Relaxed crystal structures

CrSbF10 (P21/c), relaxed in r2SCAN+U+rVV10:
{"group": "P2_1/c", "cell": {"a": 5.354, "b": 9.859, "c": 11.879, "beta": 99.41}, "sites": [["Cr", "4e", 0.3306, 0.2451, 0.2106], ["Sb", "2a", 0, 0, 0], ["Sb", "2c", 0, 0, 0.5], ["F", "4e", 0.0388, 0.1968, 0.2308], ["F", "4e", 0.0856, 0.5788, 0.6445], ["F", "4e", 0.1296, 0.0856, 0.6482], ["F", "4e", 0.1825, 0.6571, 0.0459], ["F", "4e", 0.2098, 0.159, 0.0546], ["F", "4e", 0.2723, 0.0688, 0.4377], ["F", "4e", 0.2813, 0.5797, 0.453], ["F", "4e", 0.4143, 0.1741, 0.8362], ["F", "4e", 0.4576, 0.6848, 0.8617], ["F", "4e", 0.4919, 0.1012, 0.2504]]}

Cr(BF4)2 (P42/m), relaxed in r2SCAN+U+rVV10:
{"group": "P4_2/m", "cell": {"a": 6.614, "c": 5.881}, "sites": [["Cr", "2e", 0, 0, 0.25], ["B", "4j", 0.2347, 0.3324, 0], ["F", "8k", 0.1055, 0.2707, 0.1979], ["F", "4j", 0.2527, 0.5329, 0], ["F", "4j", 0.3999, 0.2159, 0]]}

CrF4 (C2/c), relaxed in r2SCAN+U+rVV10:
{"group": "C2/c", "cell": {"a": 14.184, "b": 9.487, "c": 7.118, "beta": 102.52}, "sites": [["Cr", "8f", 0.0028, 0.2399, 0.4971], ["Cr", "8f", 0.1912, 0.4978, 0.6156], ["F", "4e", 0, 0.3174, 0.25], ["F", "4e", 0, 0.8222, 0.25], ["F", "8f", 0.0664, 0.1009, 0.103], ["F", "8f", 0.0669, 0.4106, 0.6058], ["F", "8f", 0.109, 0.3503, 0.9989], ["F", "8f", 0.1142, 0.1683, 0.51], ["F", "8f", 0.1855, 0.4298, 0.3617], ["F", "8f", 0.2098, 0.0976, 0.8906], ["F", "8f", 0.2442, 0.3461, 0.7133]]}

AgCrF7 (P21/c), relaxed in r2SCAN+U+rVV10:
{"group": "P2_1/n", "cell": {"a": 8.39, "b": 5.371, "c": 11.802, "beta": 114.58}, "sites": [["Ag", "4e", 0.2119, 0.2949, 0.3591], ["Cr", "4e", 0.3075, 0.7869, 0.5898], ["F", "4e", 0.2536, 0.6006, 0.2758], ["F", "4e", 0.1921, 0.5018, 0.5021], ["F", "4e", 0.1812, 0.9681, 0.4463], ["F", "4e", 0.4041, 0.0611, 0.6679], ["F", "4e", 0.4337, 0.6043, 0.7148], ["F", "4e", 0.4602, 0.7464, 0.525], ["F", "4e", 0.1315, 0.8147, 0.6267]]}

AgCrF7 (P21/m), relaxed in r2SCAN+U+rVV10:
{"group": "P2_1/m", "cell": {"a": 5.944, "b": 7.682, "c": 5.551, "beta": 98.17}, "sites": [["Ag", "2a", 0, 0, 0], ["Cr", "2e", 0.7171, 0.25, 0.414], ["F", "2e", 0.0869, 0.25, 0.9443], ["F", "4f", 0.7249, 0.077, 0.1773], ["F", "2e", 1.0097, 0.25, 0.4358], ["F", "2e", 0.4313, 0.25, 0.3285], ["F", "4f", 0.7145, 0.0875, 0.635]]}

Cu2Cr3F21 (P-1), relaxed in r2SCAN+U+rVV10:
{"group": "P-1", "cell": {"a": 10.171, "b": 10.572, "c": 7.033, "alpha": 100.57, "beta": 107.86, "gamma": 73.18}, "sites": [["Cu", "2i", 0.1797, 0.9147, 0.8141], ["Cu", "2i", 0.1885, 0.9215, 0.3212], ["Cr", "2i", 0.4669, 0.7093, 0.1355], ["Cr", "2i", 0.2378, 0.2037, 0.1515], ["Cr", "2i", 0.1241, 0.6343, 0.4524], ["F", "2i", 0.1256, 0.9023, 0.0401], ["F", "2i", 0.244, 0.9369, 0.6024], ["F", "2i", 0.9886, 0.9634, 0.6687], ["F", "2i", 0.3692, 0.8534, 0.9634], ["F", "2i", 0.374, 0.8106, 0.3388], ["F", "2i", 0.5408, 0.622, -0.0524], ["F", "2i", 0.5561, 0.5885, 0.2927], ["F", "2i", 0.5815, 0.8083, 0.2339], ["F", "2i", 0.3142, 0.6569, 0.0476], ["F", "2i", 0.1781, 0.0939, 0.9058], ["F", "2i", 0.2613, 0.0661, 0.3221], ["F", "2i", 0.2146, 0.322, 1.0001], ["F", "2i", 0.2928, 0.3033, 0.3649], ["F", "2i", 0.0649, 0.2398, 0.1551], ["F", "2i", 0.4046, 0.1163, 0.1417], ["F", "2i", 0.1092, 0.7786, 0.3047], ["F", "2i", 0.1762, 0.7387, 0.7075], ["F", "2i", 0.0778, 0.5399, 0.2294], ["F", "2i", 0.1382, 0.511, 0.5901], ["F", "2i", 0.2997, 0.6022, 0.4644], ["F", "2i", 0.9543, 0.7188, 0.4518]]}

CuCrF7 (C2/m), relaxed in r2SCAN+U+rVV10:
{"group": "C2/m", "cell": {"a": 8.865, "b": 3.754, "c": 12.656, "beta": 98.04}, "sites": [["Cu", "4i", 0.075, 0, 0.1084], ["Cr", "4i", 0.2262, 0, 0.3366], ["F", "4i", 0.875, 0, 0.0323], ["F", "4i", 0.2706, 0, 0.1901], ["F", "4i", 0.0285, 0, 0.2491], ["F", "4i", 0.4162, 0, 0.3813], ["F", "4i", 0.1417, 0, 0.4495], ["F", "4i", 0.5751, 0, 0.1086], ["F", "4i", 0.7225, 0, 0.3295]]}

Cu3Cr2F17 (C2/m), relaxed in r2SCAN+U+rVV10:
{"group": "C2/m", "cell": {"a": 8.839, "b": 3.749, "c": 15.277, "beta": 92.98}, "sites": [["Cu", "2a", 0, 0, 0], ["Cu", "4i", 0.1238, 0, 0.1781], ["Cr", "4i", 0.2465, 0, 0.3656], ["F", "2b", 0, 0.5, 0], ["F", "4i", 0.9328, 0, 0.1158], ["F", "4i", 0.1912, 0, 0.0625], ["F", "4i", 0.3095, 0, 0.2452], ["F", "4i", 0.0595, 0, 0.2937], ["F", "4i", 0.4314, 0, 0.4024], ["F", "4i", 0.1479, 0, 0.4585], ["F", "4i", 0.624, 0, 0.1783], ["F", "4i", 0.7438, 0, 0.3598]]}

Cu3Cr2F17 (C2/m), relaxed in r2SCAN+rVV10:
{"group": "C2/m", "cell": {"a": 8.84, "b": 3.746, "c": 15.279, "beta": 92.96}, "sites": [["Cu", "2a", 0, 0, 0], ["Cu", "4i", 0.1237, 0, 0.1781], ["Cr", "4i", 0.2462, 0, 0.3655], ["F", "2b", 0, 0.5, 0], ["F", "4i", 0.9327, 0, 0.1158], ["F", "4i", 0.1912, 0, 0.0624], ["F", "4i", 0.3094, 0, 0.2453], ["F", "4i", 0.0595, 0, 0.2938], ["F", "4i", 0.4309, 0, 0.4023], ["F", "4i", 0.1477, 0, 0.4583], ["F", "4i", 0.6239, 0, 0.1784], ["F", "4i", 0.7436, 0, 0.3598]]}

Cu3Cr2F17 (P2/c), relaxed in r2SCAN+U+rVV10:
{"group": "P2/c", "cell": {"a": 14.815, "b": 4.735, "c": 7.05, "beta": 93.27}, "sites": [["Cu", "2a", 0, 0, 0], ["Cu", "4g", 0.1746, 0.4978, 0.0561], ["Cr", "4g", 0.3542, 0.0025, 0.1143], ["F", "2e", 0, 0.8608, 0.25], ["F", "4g", 0.064, 0.318, 0.0896], ["F", "4g", 0.11, 0.1824, 0.4667], ["F", "4g", 0.1754, 0.3621, 0.8057], ["F", "4g", 0.2385, 0.1694, 0.1457], ["F", "4g", 0.2826, 0.3038, 0.5164], ["F", "4g", 0.3503, 0.1489, 0.8631], ["F", "4g", 0.4033, 0.3062, 0.1987], ["F", "4g", 0.4486, 0.191, 0.5792]]}

Cu3Cr2F17 (P-1), relaxed in r2SCAN+U+rVV10:
{"group": "P-1", "cell": {"a": 5.081, "b": 15.91, "c": 7.276, "alpha": 83.81, "beta": 113.81, "gamma": 103.44}, "sites": [["Cu", "1a", 0, 0, 0], ["Cu", "1b", 0, 0, 0.5], ["Cu", "2i", 0.934, 0.1767, 0.9395], ["Cu", "2i", 0.9323, 0.1768, 0.4389], ["Cr", "2i", 0.882, 0.363, 0.8805], ["Cr", "2i", 0.8753, 0.3629, 0.3795], ["F", "2i", 0.2294, 0.1123, 0.0772], ["F", "2i", 0.7037, 0.0645, 0.8623], ["F", "2i", 0.2291, 0.1126, 0.4989], ["F", "2i", 0.7032, 0.0644, 0.4399], ["F", "2i", 0.159, 0.2885, 0.0169], ["F", "2i", 0.6549, 0.2466, 0.8063], ["F", "2i", 0.153, 0.2896, 0.4338], ["F", "2i", 0.6501, 0.2453, 0.3818], ["F", "2i", 0.1601, 0.4498, 0.9782], ["F", "2i", 0.5768, 0.4029, 0.7412], ["F", "2i", 0.1331, 0.4541, 0.3884], ["F", "2i", 0.5668, 0.4003, 0.3326], ["F", "2i", 0.9012, 0.9909, 0.2242], ["F", "2i", 0.8315, 0.1678, 0.1625], ["F", "2i", 0.9657, 0.8139, 0.2846], ["F", "2i", 0.77, 0.351, 0.1019], ["F", "2i", 1.011, 0.6338, 0.3401]]}
